Relaxed point defects in Sr3GeO (Pnma)

Each is one defect in a periodic cell, named by the atoms that it adds and removes. Nearby atoms may have rearranged, and its site needn't be the most stable one. Unless it was free, the lattice is the bulk crystal's, which may come from another functional.

Na in place of one Sr atom (Ge12NaO12Sr35, charge -1), relaxed in r2SCAN+rVV10:
60
Lattice="7.1094 0 -7.1092 0 10.0599 -7.1092 7.1094 10.0599 7.1092" pbc="T T T"
Sr 5.545 9.872 -12.284
Ge 7.233 7.579 -10.717
Sr 8.713 10.343 -9.074
Sr 8.704 14.793 -9.074
Sr 5.172 10.369 -8.722
Sr 7.053 7.525 -7.534
Ge 10.544 12.567 -7.156
O 7.117 5.067 -7.132
Ge 3.669 7.547 -7.055
O 7.118 10.054 -7.105
O 7.121 15.092 -7.107
Ge 10.785 17.613 -7.074
Sr 7.164 12.57 -6.698
Na 7.215 2.52 -6.627
Sr 9.047 5.231 -5.542
Sr 1.947 5.322 -5.514
Sr 9.059 9.737 -5.513
Sr 1.923 9.866 -5.537
Sr 9.08 15.403 -5.516
Sr 5.555 5.224 -5.174
Sr 5.491 9.74 -5.165
Sr 12.641 15.4 -5.131
Sr 3.612 2.52 -4
Sr 10.701 12.579 -3.986
Sr 3.622 12.575 -3.949
O 3.553 0.021 -3.553
O 3.545 5.007 -3.563
Ge 7.245 7.523 -3.6
O 3.555 10.059 -3.558
O 10.671 10.064 -3.555
O 3.559 15.086 -3.553
Ge 7.251 17.589 -3.605
Ge 6.99 2.515 -3.511
Ge 6.979 12.571 -3.51
O 10.681 15.089 -3.548
Sr 3.468 7.519 -3.188
Sr 10.622 7.545 -3.148
Sr 10.652 17.619 -3.132
Sr 8.726 10.349 -1.951
Sr 8.714 14.811 -1.96
Sr 1.582 4.633 -1.913
Sr 5.155 4.738 -1.607
Sr 5.15 10.322 -1.603
Sr 12.3 10.451 -1.563
Sr 12.291 14.693 -1.552
Sr 5.146 14.81 -1.587
Sr 7.057 7.544 -0.41
Sr 7.052 17.629 -0.412
Ge 3.499 2.519 -0.022
Ge 3.678 7.528 0.03
O 7.101 10.047 -0.006
Ge 10.451 12.575 -0.046
O 7.1 15.098 -0.006
O 7.11 20.08 -0.024
Sr 7.141 12.572 0.371
Sr 9.057 9.753 1.617
Sr 5.507 5.319 1.947
Sr 5.517 9.766 1.975
Ge 6.969 12.571 3.532
Sr 8.705 10.447 5.197

Na in place of one Sr atom (Ge12NaO12Sr35, charge +1), relaxed in r2SCAN+rVV10:
60
Lattice="7.1094 0 -7.1092 0 10.0599 -7.1092 7.1094 10.0599 7.1092" pbc="T T T"
O 7.133 10.053 -14.159
Sr 5.524 9.793 -12.25
Ge 7.225 7.594 -10.638
O 10.712 15.172 -10.58
Sr 8.725 10.51 -9.024
Sr 8.735 14.888 -8.966
O 7.004 2.682 -8.84
Sr 5.141 10.503 -8.662
Sr 7.059 7.753 -7.539
O 7.114 10.152 -7.064
Ge 10.527 12.628 -7.137
Ge 10.787 17.691 -7.002
Ge 3.756 7.567 -6.93
Sr 7.164 12.653 -6.602
Na 7.238 2.386 -6.53
Sr 1.917 5.368 -5.461
Sr 1.945 9.857 -5.481
Sr 9.048 9.757 -5.423
Sr 9.075 15.541 -5.436
Sr 9.158 5.351 -5.324
Sr 5.495 9.795 -5.074
Sr 12.59 15.526 -5.131
Sr 5.442 5.404 -4.995
Sr 3.762 2.561 -4.049
Sr 10.556 12.635 -4.032
Sr 3.639 12.634 -3.888
Ge 7.28 7.558 -3.56
Ge 7.255 17.687 -3.564
O 3.56 0.112 -3.477
Ge 7.031 2.647 -3.536
O 3.536 5.047 -3.483
O 3.548 10.113 -3.492
O 10.687 10.159 -3.502
O 10.678 15.131 -3.485
Ge 6.991 12.62 -3.44
Sr 3.373 7.586 -3.05
Sr 10.727 7.663 -3.017
Sr 10.637 17.697 -2.985
Sr 1.625 4.501 -1.942
Sr 8.716 14.861 -1.89
Sr 1.544 0.639 -1.848
Sr 8.792 10.414 -1.843
Sr 5.167 10.382 -1.558
Sr 12.277 14.56 -1.633
Sr 5.151 4.827 -1.494
Sr 12.403 10.719 -1.535
Sr 5.165 14.849 -1.525
Sr 7.068 7.625 -0.37
Sr 7.066 17.705 -0.438
Ge 10.404 12.656 -0.009
O 7.095 15.162 0.048
Ge 3.493 2.61 0.061
O 7.129 5.111 0.074
Ge 3.66 7.57 0.105
O 7.1 10.118 0.064
Sr 7.125 12.631 0.41
Sr 9.038 9.808 1.722
Sr 5.562 5.404 2.04
Sr 5.476 9.797 1.999
Ge 6.955 12.67 3.389

Na in place of one Sr atom (Ge12NaO12Sr35, atomic moments summing to 0.2 μB), loosely relaxed in r2SCAN+rVV10:
60
Lattice="7.1094 0 -7.1092 0 10.0599 -7.1092 7.1094 10.0599 7.1092" pbc="T T T"
O 7.133 10.063 -14.156
Sr 5.534 9.83 -12.241
Ge 7.228 7.61 -10.663
Sr 8.727 10.491 -9.012
Sr 8.721 14.876 -8.983
O 7.01 2.651 -8.842
Sr 5.15 10.496 -8.663
Sr 7.045 7.7 -7.555
O 7.116 10.13 -7.062
Ge 10.551 12.628 -7.126
Ge 3.726 7.576 -6.955
Ge 10.788 17.696 -6.992
Sr 7.164 12.644 -6.617
Na 7.235 2.43 -6.515
Sr 1.919 5.38 -5.454
Sr 1.945 9.859 -5.479
Sr 9.135 5.372 -5.369
Sr 9.038 9.753 -5.428
Sr 9.071 15.526 -5.442
Sr 5.487 9.78 -5.093
Sr 12.59 15.522 -5.125
Sr 5.472 5.402 -5.024
Sr 3.761 2.57 -4.038
Sr 10.556 12.637 -4.015
Sr 3.624 12.634 -3.897
Ge 7.253 17.684 -3.561
O 3.557 0.116 -3.48
Ge 7.008 2.621 -3.469
O 3.54 5.049 -3.488
O 10.696 5.111 -3.479
Ge 7.276 7.582 -3.541
O 3.552 10.113 -3.492
O 10.683 10.155 -3.501
O 10.676 15.14 -3.489
Ge 6.998 12.632 -3.433
Sr 3.386 7.579 -3.055
Sr 10.706 7.657 -3.02
Sr 10.647 17.699 -2.994
Sr 1.613 4.494 -1.906
Sr 8.734 14.883 -1.879
Sr 1.553 0.64 -1.833
Sr 8.788 10.407 -1.847
Sr 5.174 10.38 -1.568
Sr 12.315 14.567 -1.615
Sr 5.155 4.814 -1.514
Sr 12.404 10.714 -1.531
Sr 5.16 14.854 -1.532
Sr 7.064 7.621 -0.366
Sr 7.06 17.709 -0.413
Ge 10.413 12.656 -0.008
O 7.094 15.163 0.049
Ge 3.509 2.605 0.067
O 7.126 5.108 0.073
Ge 3.678 7.585 0.106
O 7.101 10.119 0.062
Sr 7.131 12.634 0.399
Sr 9.04 9.822 1.719
Sr 5.544 5.394 2.032
Sr 5.473 9.803 1.994
Ge 6.953 12.661 3.385

La in place of one Sr atom (Ge12LaO12Sr35, charge +1), relaxed in r2SCAN+rVV10:
60
Lattice="7.1094 0 -7.1092 0 10.0599 -7.1092 7.1094 10.0599 7.1092" pbc="T T T"
Sr 5.499 9.752 -12.237
Ge 7.261 7.55 -10.696
O 3.562 10.065 -10.659
Sr 8.691 10.354 -9.094
Sr 8.683 14.785 -9.094
Sr 5.124 10.357 -8.673
Sr 7.038 7.547 -7.521
Ge 10.503 12.574 -7.171
O 7.121 0.117 -7.088
O 7.108 4.904 -7.093
Ge 3.711 7.544 -7.08
O 7.103 10.051 -7.118
Ge 10.819 17.613 -7.073
La 7.242 2.509 -6.678
Sr 7.191 12.568 -6.674
Sr 1.983 5.346 -5.545
Sr 9.106 5.371 -5.512
Sr 1.996 9.71 -5.504
Sr 9.086 9.738 -5.532
Sr 9.091 15.408 -5.547
Sr 5.507 5.329 -5.127
Sr 5.546 9.747 -5.114
Sr 12.646 15.393 -5.137
Sr 3.583 2.515 -3.966
Sr 3.639 12.576 -3.958
Sr 10.7 12.579 -4
Ge 6.972 2.508 -3.611
Ge 7.264 7.526 -3.606
O 3.563 10.057 -3.553
O 10.666 10.064 -3.562
O 3.56 15.088 -3.556
O 10.663 15.088 -3.565
Ge 7.262 17.615 -3.583
O 3.56 5.024 -3.546
Ge 6.961 12.573 -3.521
Sr 3.53 7.543 -3.122
Sr 10.626 7.545 -3.125
Sr 10.618 17.594 -3.143
Sr 1.573 4.764 -2.014
Sr 8.695 10.361 -1.987
Sr 8.683 14.794 -1.989
Sr 5.12 4.721 -1.554
Sr 5.145 10.374 -1.573
Sr 12.238 10.383 -1.6
Sr 5.133 14.786 -1.567
Sr 12.226 14.765 -1.596
Sr 7.04 7.547 -0.435
Sr 7.039 17.605 -0.414
Ge 3.328 2.507 -0.041
O 7.103 5.019 -0.008
Ge 3.697 7.531 0.036
O 7.117 10.062 -0.003
Ge 10.564 12.579 -0.024
O 7.119 15.101 -0.002
Sr 7.193 12.575 0.419
Sr 9.082 9.744 1.569
Sr 5.552 5.342 1.992
Sr 5.527 9.758 1.972
Ge 6.964 12.577 3.598
Sr 8.693 10.327 5.096

La in place of one Sr atom (Ge12LaO12Sr35, charge -1), relaxed in r2SCAN+rVV10:
60
Lattice="7.1094 0 -7.1092 0 10.0599 -7.1092 7.1094 10.0599 7.1092" pbc="T T T"
Sr 5.489 9.755 -12.251
Ge 7.233 7.544 -10.7
O 3.562 10.065 -10.659
Sr 8.716 10.372 -9.063
Sr 8.717 14.766 -9.061
Sr 5.141 10.341 -8.686
Sr 7.089 7.548 -7.525
O 7.115 0.1 -7.093
O 7.1 4.931 -7.101
Ge 3.686 7.542 -7.068
O 7.106 10.05 -7.114
Ge 10.553 12.575 -7.145
O 7.107 15.08 -7.115
Ge 10.792 17.611 -7.066
La 7.13 2.515 -6.706
Sr 7.139 12.568 -6.699
Sr 1.955 5.314 -5.507
Sr 9.076 5.328 -5.498
Sr 1.969 9.752 -5.491
Sr 9.065 9.769 -5.51
Sr 9.065 15.381 -5.516
Sr 5.487 5.349 -5.156
Sr 12.614 15.393 -5.173
Sr 5.515 9.751 -5.139
Sr 3.644 2.516 -3.963
Sr 3.592 12.574 -3.968
Sr 10.728 12.578 -3.96
Ge 7.015 2.503 -3.573
O 3.569 5.028 -3.553
Ge 7.249 7.533 -3.602
O 3.556 10.054 -3.553
O 10.667 10.058 -3.558
O 10.661 15.093 -3.563
Ge 7.238 17.608 -3.581
Ge 6.986 12.573 -3.52
Sr 10.602 17.605 -3.154
Sr 3.494 7.542 -3.136
Sr 10.609 7.538 -3.147
Sr 1.615 4.709 -1.969
Sr 8.72 10.368 -1.957
Sr 8.714 14.784 -1.961
Sr 5.155 4.733 -1.595
Sr 12.257 10.337 -1.617
Sr 5.164 10.365 -1.603
Sr 5.164 14.791 -1.608
Sr 12.26 14.805 -1.633
Sr 7.08 7.544 -0.42
Sr 7.087 17.609 -0.401
Ge 3.368 2.514 -0.051
Ge 3.675 7.534 0.043
O 7.117 10.062 -0.003
Ge 10.593 12.577 -0.03
O 7.12 15.103 -0.005
Sr 7.158 12.579 0.403
Sr 9.06 9.771 1.598
Sr 5.5 9.756 1.942
Sr 5.516 5.328 1.956
O 3.555 5.026 3.55
Ge 6.983 12.575 3.59
Sr 8.724 10.378 5.133

La in place of one Sr atom (Ge12LaO12Sr35, atomic moments summing to 0.3 μB), relaxed in r2SCAN+rVV10:
60
Lattice="7.1094 0 -7.1092 0 10.0599 -7.1092 7.1094 10.0599 7.1092" pbc="T T T"
Sr 5.497 9.756 -12.238
Ge 7.25 7.545 -10.701
O 3.561 10.064 -10.657
Sr 8.707 10.366 -9.076
Sr 8.7 14.774 -9.079
Sr 5.133 10.357 -8.679
Sr 7.057 7.548 -7.523
Ge 10.534 12.575 -7.151
O 7.115 0.106 -7.09
O 7.101 4.921 -7.096
Ge 3.698 7.543 -7.075
O 7.106 10.049 -7.116
O 7.106 15.08 -7.116
Ge 10.809 17.614 -7.07
La 7.174 2.513 -6.699
Sr 7.169 12.567 -6.687
Sr 1.972 5.332 -5.529
Sr 9.093 5.352 -5.511
Sr 1.984 9.727 -5.502
Sr 9.079 9.749 -5.524
Sr 9.081 15.396 -5.534
Sr 12.632 15.386 -5.152
Sr 5.499 5.339 -5.139
Sr 5.532 9.756 -5.125
Sr 3.619 2.515 -3.968
Sr 3.602 12.574 -3.969
Sr 10.716 12.578 -3.979
Ge 6.992 2.507 -3.583
Ge 7.256 7.533 -3.604
O 3.559 10.054 -3.555
O 10.666 10.059 -3.558
O 10.662 15.091 -3.563
Ge 7.251 17.611 -3.583
O 3.564 5.026 -3.549
Ge 6.974 12.572 -3.517
Sr 3.51 7.543 -3.126
Sr 10.617 7.539 -3.137
Sr 10.612 17.6 -3.145
Sr 1.593 4.729 -1.987
Sr 8.706 10.366 -1.971
Sr 8.694 14.79 -1.978
Sr 5.136 4.72 -1.571
Sr 5.152 10.374 -1.589
Sr 12.248 10.361 -1.609
Sr 5.147 14.781 -1.589
Sr 12.244 14.786 -1.613
Sr 7.055 7.544 -0.429
Sr 7.058 17.606 -0.409
Ge 3.348 2.511 -0.053
Ge 3.692 7.534 0.039
O 7.116 10.061 -0.003
Ge 10.578 12.579 -0.03
O 7.119 15.104 -0.004
Sr 7.181 12.577 0.412
Sr 9.071 9.756 1.583
Sr 5.536 5.33 1.976
Sr 5.515 9.762 1.959
O 3.556 5.026 3.549
Ge 6.971 12.574 3.593
Sr 8.707 10.36 5.117

La in place of one Sr atom (Ge12LaO12Sr35, charge +1), relaxed in HSE06:
60
Lattice="7.1094 0 -7.1092 0 10.0599 -7.1092 7.1094 10.0599 7.1092" pbc="T T T"
Sr 5.496 9.761 -12.239
Ge 7.264 7.552 -10.703
O 3.561 10.062 -10.659
Sr 8.695 10.343 -9.093
Sr 5.124 10.359 -8.672
Sr 7.034 7.548 -7.514
Ge 10.506 12.577 -7.175
O 7.119 0.125 -7.09
O 7.111 4.895 -7.087
Ge 3.704 7.544 -7.077
O 7.104 10.054 -7.117
Ge 10.814 17.613 -7.069
La 7.248 2.509 -6.684
Sr 7.197 12.57 -6.678
Sr 1.983 5.347 -5.547
Sr 9.109 5.37 -5.51
Sr 1.994 9.71 -5.504
Sr 9.087 9.734 -5.533
Sr 9.094 15.407 -5.548
Sr 5.509 5.317 -5.126
Sr 5.545 9.755 -5.114
Sr 5.556 15.397 -5.113
Sr 12.651 15.385 -5.13
Sr 3.574 2.514 -3.97
Sr 3.627 12.579 -3.958
Sr 10.694 12.578 -3.994
Ge 6.971 2.506 -3.625
Ge 7.264 7.527 -3.61
O 3.564 10.057 -3.554
O 10.664 10.061 -3.563
O 3.562 15.091 -3.554
O 10.664 15.087 -3.562
Ge 7.265 17.615 -3.586
O 3.559 5.021 -3.546
Ge 6.959 12.573 -3.517
Sr 3.533 7.541 -3.125
Sr 10.635 7.545 -3.129
Sr 10.626 17.591 -3.145
Sr 8.68 4.738 -1.988
Sr 1.571 4.766 -2.012
Sr 8.695 10.354 -1.99
Sr 8.679 14.801 -1.992
Sr 5.144 10.381 -1.575
Sr 12.238 10.388 -1.603
Sr 5.134 14.784 -1.567
Sr 12.23 14.764 -1.592
Sr 5.116 4.719 -1.549
Sr 7.041 7.547 -0.427
Sr 7.034 17.607 -0.408
Ge 3.319 2.508 -0.047
O 7.103 5.02 -0.007
Ge 3.696 7.532 0.038
O 7.115 10.062 -0.006
Ge 10.57 12.577 -0.026
O 7.119 15.102 -0.001
Sr 7.196 12.574 0.417
Sr 9.077 9.741 1.57
Sr 5.527 9.764 1.972
Ge 6.963 12.573 3.606
Sr 8.693 10.323 5.096

La in place of one Sr atom (Ge12LaO12Sr35, atomic moments summing to 0.3 μB), loosely relaxed in HSE06:
60
Lattice="7.1094 0 -7.1092 0 10.0599 -7.1092 7.1094 10.0599 7.1092" pbc="T T T"
Sr 5.5 9.755 -12.241
Ge 7.249 7.545 -10.7
O 3.564 10.06 -10.662
Sr 8.704 10.362 -9.081
Sr 8.694 14.781 -9.088
Sr 5.133 10.364 -8.679
Sr 7.059 7.548 -7.516
Ge 10.536 12.579 -7.152
O 7.112 0.113 -7.097
O 7.106 4.911 -7.094
Ge 3.694 7.542 -7.071
O 7.107 10.053 -7.116
O 7.108 15.08 -7.118
Ge 10.8 17.611 -7.068
La 7.182 2.508 -6.691
Sr 7.17 12.57 -6.697
Sr 1.97 5.339 -5.526
Sr 9.093 5.349 -5.5
Sr 1.976 9.731 -5.497
Sr 9.074 9.748 -5.523
Sr 9.081 15.403 -5.537
Sr 5.506 5.337 -5.136
Sr 5.53 9.758 -5.128
Sr 12.636 15.388 -5.15
Sr 3.621 2.513 -3.963
Sr 3.585 12.578 -3.968
Sr 10.708 12.578 -3.968
Ge 6.998 2.504 -3.603
O 3.567 5.023 -3.553
Ge 7.258 7.534 -3.606
O 3.561 10.055 -3.553
O 10.664 10.057 -3.566
O 3.563 15.091 -3.555
O 10.662 15.092 -3.565
Ge 7.251 17.611 -3.582
Ge 6.973 12.572 -3.515
Sr 10.615 17.598 -3.151
Sr 3.51 7.538 -3.133
Sr 10.624 7.541 -3.137
Sr 1.592 4.733 -1.996
Sr 8.71 10.358 -1.975
Sr 8.693 14.795 -1.98
Sr 5.136 4.714 -1.571
Sr 5.155 10.384 -1.587
Sr 12.243 10.357 -1.615
Sr 5.149 14.777 -1.583
Sr 12.243 14.788 -1.613
Sr 7.06 7.545 -0.414
Sr 7.059 17.608 -0.401
Ge 3.325 2.515 -0.052
Ge 3.686 7.534 0.044
O 7.118 10.06 -0.006
Ge 10.591 12.577 -0.024
O 7.122 15.103 -0.002
Sr 7.176 12.573 0.404
Sr 9.067 9.746 1.585
Sr 5.541 5.329 1.975
Sr 5.516 9.767 1.957
Ge 6.971 12.572 3.605
Sr 8.713 10.354 5.113

La in place of one Sr atom (Ge12LaO12Sr35, charge -1), loosely relaxed in HSE06:
60
Lattice="7.1094 0 -7.1092 0 10.0599 -7.1092 7.1094 10.0599 7.1092" pbc="T T T"
Sr 5.487 9.754 -12.246
Ge 7.237 7.543 -10.704
O 3.559 10.058 -10.657
Sr 8.721 10.371 -9.063
Sr 8.715 14.777 -9.066
Sr 5.144 10.348 -8.687
Sr 7.088 7.543 -7.507
O 7.107 0.1 -7.097
O 7.105 4.922 -7.093
Ge 3.676 7.543 -7.069
O 7.109 10.05 -7.114
Ge 10.559 12.581 -7.142
O 7.108 15.08 -7.116
Ge 10.787 17.614 -7.069
La 7.123 2.507 -6.725
Sr 7.143 12.567 -6.708
Sr 1.957 5.32 -5.51
Sr 9.081 5.342 -5.493
Sr 1.966 9.749 -5.493
Sr 9.064 9.764 -5.511
Sr 9.066 15.383 -5.516
Sr 5.488 5.355 -5.156
Sr 12.615 15.392 -5.169
Sr 5.516 9.75 -5.141
Sr 3.648 2.509 -3.962
Sr 3.582 12.575 -3.959
Sr 10.727 12.576 -3.955
Ge 7.018 2.507 -3.595
O 3.567 5.022 -3.555
Ge 7.248 7.54 -3.599
O 3.558 10.05 -3.555
O 10.663 10.054 -3.562
O 3.561 15.089 -3.557
O 10.663 15.091 -3.559
Ge 7.237 17.608 -3.579
Ge 6.989 12.573 -3.517
Sr 10.605 17.599 -3.155
Sr 3.495 7.536 -3.138
Sr 10.607 7.538 -3.15
Sr 1.611 4.709 -1.969
Sr 8.721 10.366 -1.959
Sr 8.708 14.789 -1.962
Sr 5.152 4.728 -1.592
Sr 12.255 10.345 -1.627
Sr 5.161 10.374 -1.604
Sr 5.165 14.786 -1.605
Sr 12.266 14.804 -1.629
Sr 7.081 7.541 -0.412
Sr 7.09 17.605 -0.398
Ge 3.349 2.519 -0.051
Ge 3.674 7.538 0.045
O 7.115 10.057 -0.007
Ge 10.611 12.576 -0.028
O 7.12 15.099 -0.001
Sr 7.159 12.571 0.403
Sr 9.055 9.77 1.599
Sr 5.501 9.766 1.943
Sr 5.521 5.327 1.956
Ge 6.985 12.576 3.601
Sr 8.723 10.381 5.132
